Relaxed surfaces of CsGa5Sb6 (P42/nnm)

Miller indices refer to the conventional cell with roughly a = 6.0 Å, c = 41.5 Å. A slab's termination, or an adsorbate's site, needn't be the most stable one. Unless it was free, the lattice is the bulk crystal's, which may come from another functional.

A (001) slab (4 Cs, 20 Ga and 24 Sb atoms), relaxed in r2SCAN+rVV10 with the first 42 atoms held:
48
Lattice="6.0072 0 0 0 6.0072 0 0 0 58.1651" pbc="T T F"
Ga 3.004 0 12.432
Ga 0 3.004 12.432
Sb 4.425 1.582 13.997
Sb 1.582 4.425 13.997
Ga 0 0 15.429
Ga 3.004 3.004 15.652
Sb 1.47 1.47 17.087
Sb 4.537 4.537 17.087
Ga 3.004 0 18.636
Ga 0 3.004 18.636
Sb 4.537 1.47 20.185
Sb 1.47 4.537 20.185
Ga 3.004 3.004 21.62
Ga 0 0 21.843
Sb 1.582 1.582 23.275
Sb 4.425 4.425 23.275
Ga 3.004 0 24.841
Ga 0 3.004 24.841
Sb 4.945 1.063 26.373
Sb 1.063 4.945 26.373
Cs 1.502 1.502 29.083
Cs 4.505 4.505 29.083
Sb 4.066 1.941 31.792
Sb 1.941 4.066 31.792
Ga 3.004 0 33.324
Ga 0 3.004 33.324
Sb 1.421 1.421 34.89
Sb 4.586 4.586 34.89
Ga 3.004 3.004 36.322
Ga 0 0 36.545
Sb 4.474 1.533 37.98
Sb 1.533 4.474 37.98
Ga 3.004 0 39.529
Ga 0 3.004 39.529
Sb 1.533 1.533 41.078
Sb 4.474 4.474 41.078
Ga 0 0 42.513
Ga 3.004 3.004 42.736
Sb 4.586 1.421 44.168
Sb 1.421 4.586 44.168
Ga 3.004 0 45.733
Ga 0 3.004 45.733
Cs 3.988 2.019 8.965
Sb 1.024 1.027 10.891
Sb 4.98 4.983 10.891
Sb 1.977 1.979 47.274
Sb 4.028 4.03 47.274
Cs 0.985 5.023 49.2

A (001) slab (4 Cs, 20 Ga and 24 Sb atoms), relaxed in r2SCAN+rVV10 with the first 38 atoms held:
48
Lattice="6.0072 0 0 0 6.0072 0 0 0 55.4554" pbc="T T F"
Ga 3.004 0 12.432
Ga 0 3.004 12.432
Sb 4.425 1.582 13.997
Sb 1.582 4.425 13.997
Ga 0 0 15.429
Ga 3.004 3.004 15.652
Sb 1.47 1.47 17.087
Sb 4.537 4.537 17.087
Ga 3.004 0 18.636
Ga 0 3.004 18.636
Sb 4.537 1.47 20.185
Sb 1.47 4.537 20.185
Ga 3.004 3.004 21.62
Ga 0 0 21.843
Sb 1.582 1.582 23.275
Sb 4.425 4.425 23.275
Ga 3.004 0 24.841
Ga 0 3.004 24.841
Sb 4.945 1.063 26.373
Sb 1.063 4.945 26.373
Cs 1.502 1.502 29.083
Cs 4.505 4.505 29.083
Sb 4.066 1.941 31.792
Sb 1.941 4.066 31.792
Ga 3.004 0 33.324
Ga 0 3.004 33.324
Sb 1.421 1.421 34.89
Sb 4.586 4.586 34.89
Ga 3.004 3.004 36.322
Ga 0 0 36.545
Sb 4.474 1.533 37.98
Sb 1.533 4.474 37.98
Ga 3.004 0 39.529
Ga 0 3.004 39.529
Sb 1.533 1.533 41.078
Sb 4.474 4.474 41.078
Ga 0 0 42.513
Ga 3.004 3.004 42.736
Cs 4.377 1.63 8.752
Cs 1.63 4.377 8.752
Sb 1.255 1.255 10.888
Sb 4.752 4.752 10.888
Sb 4.587 1.42 44.176
Sb 1.42 4.587 44.176
Ga 3.004 0 45.773
Ga 0 3.004 45.773
Sb 1.992 1.992 47.273
Sb 4.015 4.015 47.273
